Relaxed point defects in As2Te2Se (R-3m)

Each is one defect in a periodic cell, named by the atoms that it adds and removes. Nearby atoms may have rearranged, and its site needn't be the most stable one. Unless it was free, the lattice is the bulk crystal's, which may come from another functional.

One Se vacancy (As20Se9Te20, charge +2), relaxed in r2SCAN+rVV10:
49
Lattice="9.8851 -3.4243 0 -3.954 2.2829 -9.8478 0 13.6972 0" pbc="T T T"
Se 0.016 2.282 -9.825
Se 3.973 9.134 -9.826
Se -1.938 12.543 -9.847
As -0.026 11.39 -8.266
As 1.972 1.168 -8.237
As -0.016 4.548 -8.162
As 3.924 4.563 -8.226
As 5.934 7.937 -8.196
As -1.93 7.989 -8.236
As 2.044 7.957 -8.206
As 3.98 11.345 -8.121
As -1.967 14.819 -8.138
As 5.907 1.155 -8.033
Te 1.958 3.433 -6.589
Te 5.909 3.374 -6.582
Te 3.958 6.84 -6.571
Te 0.007 6.872 -6.579
Te -1.981 10.241 -6.587
Te 2.025 10.296 -6.616
Te -0.093 13.734 -6.616
Te 3.912 -0.003 -6.491
Te -1.976 3.45 -6.524
Te 5.919 10.226 -6.538
Te 2.02 12.558 -3.356
Te 0.011 2.325 -3.313
Te 7.912 2.313 -3.266
Te 1.974 5.711 -3.282
Te 5.927 5.68 -3.278
Te 3.976 9.123 -3.261
Te 7.911 9.105 -3.327
Te 0.024 9.182 -3.273
Te 6.025 -1.185 -3.232
Te 3.907 2.257 -3.234
As 0.023 11.394 -1.816
As 7.896 -2.269 -1.709
As 1.953 1.201 -1.739
As -0.003 4.612 -1.658
As 5.948 8.008 -1.686
As 5.957 1.156 -1.583
As 3.889 4.595 -1.648
As 7.855 4.56 -1.624
As 2.012 7.993 -1.635
As 3.962 11.388 -1.605
Se 7.872 0.011 -0.006
Se 1.96 3.422 -0.025
Se 5.955 3.428 -0.001
Se 0 6.845 0.001
Se 3.933 6.844 -0.004
Se 5.919 10.269 -0.032

One Te vacancy (As20Se10Te19, charge -2), loosely relaxed in r2SCAN+rVV10:
49
Lattice="9.8851 -3.4243 0 -3.954 2.2829 -9.8478 0 13.6972 0" pbc="T T T"
Se 4.037 2.306 -9.758
Se 0.023 2.309 -9.687
Se 2 12.558 -9.733
As 3.994 4.377 -8.275
As 2.063 7.747 -8.332
As -1.982 15.015 -8.267
As -1.899 7.969 -8.166
As 0.145 11.402 -8.197
As 1.857 1.087 -8.129
As 5.855 1.142 -8.138
As 0.03 4.493 -8.064
As 3.898 11.361 -8.129
As 5.959 7.995 -7.925
Te 5.965 3.441 -6.564
Te 2.005 10.279 -6.56
Te 4.015 -0.026 -6.475
Te -1.984 3.432 -6.464
Te 2.017 3.462 -6.514
Te 0.048 6.887 -6.523
Te 3.969 6.861 -6.52
Te -1.932 10.276 -6.488
Te 5.959 10.326 -6.533
Te -0.004 13.734 -6.523
Te 3.982 2.309 -3.366
Te -0.031 2.278 -3.301
Te 7.884 2.256 -3.31
Te 1.977 5.673 -3.331
Te 5.95 5.771 -3.263
Te 0.012 9.144 -3.304
Te 7.924 9.144 -3.323
Te 4.003 9.171 -3.275
Te 2.006 12.583 -3.251
As 7.715 -2.181 -2.234
As 5.865 1.007 -2.173
As 3.896 4.568 -1.697
As 7.877 4.592 -1.698
As 1.958 7.923 -1.709
As -0.037 11.409 -1.704
As 1.861 1.106 -1.599
As 5.923 8.001 -1.593
As 3.816 11.297 -1.555
As -0.054 4.591 -1.53
Se 0.06 6.86 -0.051
Se 2.129 10.337 -0.123
Se 0.072 0.05 -0.036
Se 5.938 3.402 -0.028
Se 2 3.49 -0.004
Se 3.971 6.896 0.001
Se 7.925 6.878 -0.004

One Te vacancy (As20Se10Te19, charge -1, atomic moments summing to 0.6 μB), loosely relaxed in r2SCAN+rVV10:
49
Lattice="9.8851 -3.4243 0 -3.954 2.2829 -9.8478 0 13.6972 0" pbc="T T T"
Se 4.012 2.301 -9.787
Se 1.967 5.718 -9.82
Se 1.979 12.544 -9.757
Se 0.022 2.315 -9.725
As 3.987 4.409 -8.252
As 2.028 7.799 -8.307
As -2.001 15.005 -8.283
As -1.907 7.973 -8.18
As 0.151 11.435 -8.152
As 1.879 1.113 -8.13
As 5.864 1.134 -8.135
As 0.028 4.51 -8.107
As 3.922 11.389 -8.123
As 5.947 7.965 -7.972
Te 5.954 3.435 -6.566
Te 2.012 10.279 -6.551
Te 5.959 10.292 -6.56
Te 4.001 -0.023 -6.481
Te -2.003 3.425 -6.491
Te 2.005 3.448 -6.527
Te 3.964 6.838 -6.54
Te 0.036 6.871 -6.533
Te -1.95 10.264 -6.503
Te -0.002 13.729 -6.537
Te 7.896 2.244 -3.29
Te -0.017 2.291 -3.288
Te 4.006 2.262 -3.322
Te 1.988 5.656 -3.317
Te 5.951 5.753 -3.275
Te 0.001 9.142 -3.306
Te 3.999 9.167 -3.301
Te 7.897 9.198 -3.291
Te 1.98 12.578 -3.279
As 5.917 0.935 -2.099
As 7.774 -2.137 -2.047
As 3.936 4.569 -1.652
As 7.885 4.612 -1.711
As 1.952 7.929 -1.721
As -0.044 11.448 -1.691
As 1.912 1.127 -1.63
As 5.93 8.018 -1.616
As 3.795 11.3 -1.588
As -0.03 4.599 -1.545
Se 2.098 10.338 -0.158
Se 0.068 6.857 -0.052
Se 0.065 0.03 -0.019
Se 2.008 3.461 -0.007
Se 3.962 6.853 -0.02
Se 7.918 6.873 -0.03

One As vacancy (As19Se10Te20, charge -3), loosely relaxed in r2SCAN+rVV10:
49
Lattice="9.8851 -3.4243 0 -3.954 2.2829 -9.8478 0 13.6972 0" pbc="T T T"
Se 1.983 5.714 -9.838
Se -0.027 9.117 -9.847
Se -1.962 12.577 -9.821
As -1.995 7.976 -8.219
As 1.958 7.998 -8.241
As 5.928 7.959 -8.223
As 5.9 1.063 -8.058
As 0.053 4.52 -8.118
As 3.872 4.513 -8.142
As 0.02 11.495 -8.128
As 3.996 11.455 -8.125
As -1.874 14.746 -8.139
Te 1.962 3.348 -6.667
Te 3.94 0.005 -6.598
Te 3.918 6.843 -6.612
Te -0.021 6.867 -6.577
Te 5.932 10.24 -6.59
Te -2.018 10.256 -6.594
Te 1.967 10.303 -6.551
Te 0.03 13.703 -6.61
Te -1.943 3.418 -6.519
Te 5.889 3.402 -6.545
Te 5.951 -1.139 -3.3
Te 0.012 2.286 -3.306
Te 3.955 2.271 -3.268
Te 7.912 2.273 -3.292
Te 2.021 5.708 -3.33
Te 5.936 5.703 -3.32
Te 0.007 9.136 -3.292
Te 7.928 9.137 -3.28
Te 3.986 9.162 -3.278
Te 1.991 12.565 -3.286
As 7.957 -2.249 -1.67
As 5.929 1.138 -1.657
As 3.909 4.608 -1.674
As 7.841 4.6 -1.728
As 1.914 7.906 -1.676
As 3.976 11.431 -1.688
As 2.077 1.128 -1.557
As -0.1 4.478 -1.59
As 5.938 8.159 -1.579
As 0.001 11.462 -1.64
Se 7.943 0.01 -0.072
Se 3.949 0.033 -0.045
Se 1.979 3.439 -0.039
Se 0.028 6.849 -0.044
Se 7.896 6.848 -0.008
Se 5.942 10.271 -0.047
Se 9.875 10.273 -0.009

One interstitial Se atom (As20Se11Te20, charge -2), relaxed in r2SCAN+rVV10:
51
Lattice="9.8851 -3.4243 0 -3.954 2.2829 -9.8478 0 13.6972 0" pbc="T T T"
Se 1.864 12.584 -9.844
Se -0.014 9.064 -9.707
As -0.031 4.473 -8.384
Se 4.485 5.239 -8.36
As 2.016 1.149 -8.302
As 1.77 8.172 -8.266
As 4.017 11.355 -8.251
As -1.984 14.745 -8.293
As 5.989 1.025 -8.204
As -0.097 11.474 -8.174
As -1.93 7.868 -8.057
As 5.502 7.522 -7.896
Te -1.901 3.344 -6.676
Te 5.975 10.345 -6.675
Te 3.932 -0.019 -6.649
Te 1.899 10.371 -6.628
Te -0.106 13.68 -6.566
Te 1.783 3.295 -6.48
Te 0.015 6.888 -6.549
Te -2.112 10.224 -6.526
Te 6.3 2.992 -6.249
As 4.085 4.622 -6.092
Te 3.796 7.563 -5.89
Te 1.921 5.701 -3.557
Te -0.108 9.265 -3.544
Te 5.982 -1.002 -3.374
Te -0.062 2.292 -3.358
Te 3.969 2.295 -3.365
Te 7.989 2.319 -3.364
Te 7.891 9.207 -3.373
Te 4.18 9.468 -3.442
Te 1.957 12.563 -3.357
Te 5.911 5.741 -3.342
As 1.841 8.086 -2.117
As 1.92 1.181 -1.812
As 5.977 1.163 -1.78
As 7.882 4.687 -1.807
As 0.135 4.811 -1.811
As 5.996 8.135 -1.786
As -0.084 11.504 -1.795
As 7.84 -2.017 -1.675
As 4.077 4.459 -1.614
As 3.833 11.343 -1.574
Se 0.413 7.028 -0.487
Se 5.857 3.546 -0.203
Se 1.981 10.283 -0.154
Se 3.976 0.128 -0.055
Se 7.869 6.889 -0.109
Se -0.006 13.694 -0.066
Se 7.829 -0.006 -0.03
Se 2.017 3.394 -0.022

One interstitial Te atom (As20Se10Te21, charge -2), relaxed in r2SCAN+rVV10:
51
Lattice="9.8851 -3.4243 0 -3.954 2.2829 -9.8478 0 13.6972 0" pbc="T T T"
Se -3.884 2.345 -9.774
Se 3.958 2.294 -9.837
Se 0.063 2.386 -9.789
Se 2.005 12.604 -9.796
Se -1.872 12.612 -9.708
As -1.954 7.926 -8.389
As 1.883 7.973 -8.353
As 5.913 8.031 -8.395
As 3.992 4.526 -8.275
As 6.009 1.138 -8.164
As 0.091 4.548 -8.188
As 0.044 11.488 -8.175
As 3.889 11.454 -8.161
As 2.036 1.152 -8.084
As -1.869 14.913 -8.14
Te 3.789 6.883 -6.811
Te -1.906 10.145 -6.803
Te 5.933 3.542 -6.599
Te -0.028 6.943 -6.628
Te 2.033 10.203 -6.598
Te 5.977 10.374 -6.633
Te 3.949 -0.007 -6.507
Te -1.971 3.508 -6.497
Te 1.98 3.516 -6.52
Te 0.019 13.675 -6.492
Te 5.97 7.952 -4.933
Te 3.951 2.192 -3.355
Te 1.966 5.726 -3.371
Te 5.945 -1.246 -3.253
Te -0.003 2.191 -3.328
Te 7.917 2.287 -3.345
Te -0.055 9.207 -3.271
Te 5.892 5.588 -3.221
Te 2.004 12.453 -3.25
Te 3.903 9.24 -3.068
Te 8.061 9.131 -3.017
As -0.048 4.56 -1.775
As 1.889 1.149 -1.664
As 5.855 1.149 -1.687
As 3.842 4.49 -1.713
As 7.991 4.529 -1.694
As 1.947 7.921 -1.677
As 7.871 -2.232 -1.55
As 5.934 7.952 -1.46
As 0.091 11.422 -1.512
As 3.928 11.473 -1.488
Se 3.843 6.787 -0.162
Se 1.914 3.31 -0.07
Se 5.866 3.366 -0.075
Se 9.86 3.382 -0.056
Se 7.909 6.85 -0.003

One interstitial As atom (As21Se10Te20, charge +5), relaxed in r2SCAN+rVV10:
51
Lattice="9.8851 -3.4243 0 -3.954 2.2829 -9.8478 0 13.6972 0" pbc="T T T"
Se 5.948 -1.125 -9.793
Se -0.108 2.315 -9.817
Se 3.86 2.285 -9.82
Se 1.908 5.725 -9.766
Se 0.021 9.108 -9.823
Se 3.984 9.093 -9.763
Se 1.974 12.507 -9.818
As 0.725 10.975 -8.528
As 5.586 7.969 -8.261
As -2.038 15.155 -8.267
As -0.012 4.595 -8.192
As 2.008 1.167 -8.108
As 5.878 1.16 -8.119
As 3.911 4.469 -8.147
As 1.95 7.762 -8.135
As 4.122 11.383 -8.054
As -1.999 7.948 -7.993
As -1.249 12.06 -7.617
Te 3.974 0.032 -6.537
Te 1.947 3.429 -6.529
Te 5.87 3.405 -6.502
Te -2.042 3.54 -6.542
Te -0.037 6.796 -6.486
Te 3.872 6.776 -6.522
Te 2.111 10.196 -6.454
Te 5.973 10.233 -6.51
Te -0.039 14.036 -6.334
Te -2.234 10.096 -6.1
Te 5.953 5.66 -3.402
Te 3.896 9.209 -3.374
Te 7.925 9.189 -3.42
Te 5.93 -1.055 -3.331
Te 3.94 2.284 -3.286
Te 7.879 2.313 -3.272
Te 0.027 2.361 -3.317
Te 1.927 5.717 -3.271
Te -0.021 9.13 -3.294
Te 1.977 12.611 -3.315
As 5.898 8.009 -2.039
As 7.922 -2.135 -1.869
As 2.005 1.165 -1.667
As 5.971 1.158 -1.686
As 3.853 4.458 -1.677
As 7.933 4.582 -1.686
As -0.03 4.652 -1.663
As 1.859 7.996 -1.661
As -0.063 11.48 -1.737
As 3.865 11.455 -1.7
Se 1.918 10.394 -0.078
Se 2.026 3.539 0.001
Se 9.857 3.475 -0.044

One interstitial As atom (As21Se10Te20, charge +3), loosely relaxed in r2SCAN+rVV10:
51
Lattice="9.8851 -3.4243 0 -3.954 2.2829 -9.8478 0 13.6972 0" pbc="T T T"
Se -3.896 2.262 -9.826
Se -0.01 2.278 -9.846
Se 0.002 9.079 -9.813
Se 1.962 12.548 -9.719
As 5.969 8.015 -8.371
As 1.863 8.045 -8.283
As -1.879 14.905 -8.281
As 3.973 4.399 -8.181
As -1.985 7.844 -8.234
As 3.891 11.41 -8.2
As 5.934 1.017 -8.123
As 1.998 1.121 -8.088
As 0.044 4.585 -8.146
As 0.118 11.53 -8.14
Te 4 6.813 -6.664
Te 5.948 10.266 -6.657
Te 5.915 3.377 -6.58
Te -0.037 6.876 -6.582
Te -2.02 10.231 -6.647
Te 1.958 10.283 -6.565
Te 3.951 -0.023 -6.518
Te -1.967 3.413 -6.541
Te 1.983 3.443 -6.52
Te 0.01 13.724 -6.511
As 5.929 7.986 -4.929
Te 5.95 -1.098 -3.281
Te -0.002 2.263 -3.328
Te 3.948 2.295 -3.311
Te 7.91 2.301 -3.328
Te 1.976 5.674 -3.341
Te 0.029 9.127 -3.288
Te 2.022 12.528 -3.275
Te 5.924 5.706 -3.2
Te 4.003 9.172 -3.208
Te 7.868 9.168 -3.189
As -0.016 4.586 -1.769
As 7.89 -2.122 -1.673
As 1.937 1.119 -1.709
As 5.93 1.261 -1.732
As 7.978 4.57 -1.655
As 1.858 7.872 -1.718
As 3.864 4.496 -1.574
As 0.111 11.367 -1.576
As 3.967 11.563 -1.621
As 5.897 7.964 -1.487
Se 0.02 6.855 -0.137
Se 7.911 0 -0.002
Se 1.991 3.427 -0.013
Se 5.879 3.443 -0.031
Se 7.912 6.848 -0.004
Se 1.98 10.325 -0.043

One interstitial As atom (As21Se10Te20, charge +4, atomic moments summing to 0.7 μB), loosely relaxed in r2SCAN+rVV10:
51
Lattice="9.8851 -3.4243 0 -3.954 2.2829 -9.8478 0 13.6972 0" pbc="T T T"
Se 5.949 -1.131 -9.771
Se 3.854 2.282 -9.82
Se 1.932 5.731 -9.787
Se -1.972 5.784 -9.827
Se 5.916 5.765 -9.845
Se 0.023 9.128 -9.786
Se 1.944 12.509 -9.798
Se 4.018 9.088 -9.742
As 0.67 11.014 -8.476
As 5.612 7.961 -8.253
As -2.086 15.13 -8.267
As 5.9 1.179 -8.166
As 3.92 4.463 -8.179
As -0.022 4.568 -8.199
As 1.98 1.151 -8.099
As 1.974 7.781 -8.127
As -1.997 7.949 -7.991
As 4.093 11.411 -8.037
As -1.327 12.101 -7.532
Te -2.04 3.521 -6.567
Te 3.966 0.055 -6.529
Te 1.946 3.433 -6.547
Te 5.863 3.396 -6.511
Te -0.019 6.77 -6.502
Te 3.899 6.772 -6.512
Te 5.954 10.327 -6.474
Te 2.119 10.181 -6.442
Te 0.013 14.007 -6.23
Te -2.072 10.048 -6.056
Te 7.877 9.18 -3.466
Te 5.932 -1.033 -3.389
Te 3.878 9.178 -3.399
Te 3.946 2.297 -3.292
Te 0.036 2.384 -3.307
Te 1.941 5.69 -3.277
Te 5.924 5.658 -3.327
Te -0.018 9.107 -3.314
Te 1.968 12.626 -3.347
Te 7.887 2.32 -3.243
As 7.883 -2.165 -1.959
As 5.88 8.04 -2.013
As 0.002 11.431 -1.766
As 5.957 1.134 -1.687
As 2.009 1.199 -1.65
As 3.909 4.497 -1.711
As 1.876 8.033 -1.696
As 3.789 11.455 -1.712
As -0.014 4.624 -1.641
As 7.92 4.565 -1.636
Se 1.9 10.409 -0.266
Se 3.868 0.019 -0.001

Te in place of one As atom (As19Se10Te21, charge +1), loosely relaxed in r2SCAN+rVV10:
50
Lattice="9.8851 -3.4243 0 -3.954 2.2829 -9.8478 0 13.6972 0" pbc="T T T"
Se 3.953 9.135 -9.846
Te 1.984 1.141 -8.19
As 5.983 1.126 -8.188
As 0.003 4.605 -8.193
As 3.991 4.589 -8.194
As -1.968 7.975 -8.207
As 1.983 7.983 -8.207
As 5.939 7.962 -8.203
As -0.018 11.357 -8.184
As 3.967 11.36 -8.188
As -2.01 14.824 -8.181
Te -1.975 3.435 -6.569
Te 5.932 3.436 -6.582
Te -0.027 6.873 -6.576
Te 3.952 6.873 -6.577
Te 5.905 10.25 -6.569
Te -1.999 10.255 -6.573
Te 1.964 10.262 -6.572
Te 4.041 -0.049 -6.498
Te 1.965 3.553 -6.486
Te -0.108 13.637 -6.492
Te 5.947 -1.146 -3.271
Te 0.005 2.277 -3.297
Te 3.971 2.267 -3.293
Te 7.925 2.285 -3.295
Te 2.007 5.719 -3.303
Te 5.954 5.706 -3.294
Te 0.014 9.137 -3.285
Te 3.966 9.135 -3.285
Te 7.913 9.127 -3.271
Te 1.994 12.553 -3.28
As 7.897 -2.264 -1.677
As 1.943 1.161 -1.68
As 5.92 1.17 -1.678
As 0.009 4.609 -1.714
As 3.967 4.569 -1.687
As 7.912 4.574 -1.677
As 1.979 8.027 -1.678
As 5.917 7.981 -1.676
As -0.003 11.435 -1.655
As 3.928 11.423 -1.664
Se 3.919 0.027 -0.015
Se 7.954 0.028 -0.019
Se 1.989 3.42 0
Se 5.926 3.433 -0.01
Se 9.875 3.422 -0.009
Se 3.957 6.853 -0.007
Se 5.927 10.222 -0.019
Se 1.978 10.269 -0.011
Se 0.018 13.689 -0.001

As in place of one Te atom (As21Se10Te19, charge -1), relaxed in r2SCAN+rVV10:
50
Lattice="9.8851 -3.4243 0 -3.954 2.2829 -9.8478 0 13.6972 0" pbc="T T T"
Se -0.006 2.292 -9.835
Se 1.976 5.729 -9.802
Se -2.015 12.535 -9.813
Se 1.976 12.545 -9.826
Se -3.908 15.958 -9.813
As 5.934 1.117 -8.175
As 0.019 4.539 -8.199
As 3.96 4.576 -8.185
As 2.006 7.907 -8.203
As -1.955 7.981 -8.178
As 6.011 8.019 -8.23
As 0.044 11.416 -8.165
As 3.956 11.396 -8.187
As -2.013 14.86 -8.246
As 1.963 1.111 -8.144
Te -2.001 3.42 -6.551
Te 1.963 3.43 -6.566
Te 5.917 3.426 -6.565
Te -0.011 6.853 -6.562
Te -1.987 10.275 -6.565
Te 1.983 10.281 -6.562
Te 5.924 10.281 -6.571
Te -0.005 13.698 -6.552
Te 3.964 -0.011 -6.546
Te 3.931 6.845 -6.548
Te 3.967 2.247 -3.295
Te 7.921 2.243 -3.296
Te -0.023 2.288 -3.288
Te 2.003 5.7 -3.27
Te 5.949 5.703 -3.28
Te 0.02 9.141 -3.281
Te 3.993 9.157 -3.29
Te 7.908 9.154 -3.284
Te 2.023 12.566 -3.297
As 5.94 -1.123 -3.187
As 7.758 -2.157 -1.766
As 5.927 1.001 -1.771
As 4.091 11.518 -1.796
As 1.953 1.148 -1.659
As 3.959 4.575 -1.654
As 7.908 4.568 -1.676
As 1.989 8.005 -1.654
As 5.94 8.02 -1.656
As -0.015 4.573 -1.641
As 0.011 11.439 -1.649
Se 7.912 0.003 -0.007
Se 1.977 3.423 -0.008
Se 0.005 6.85 -0.009
Se 3.95 6.848 -0.013
Se 7.918 6.85 -0.022
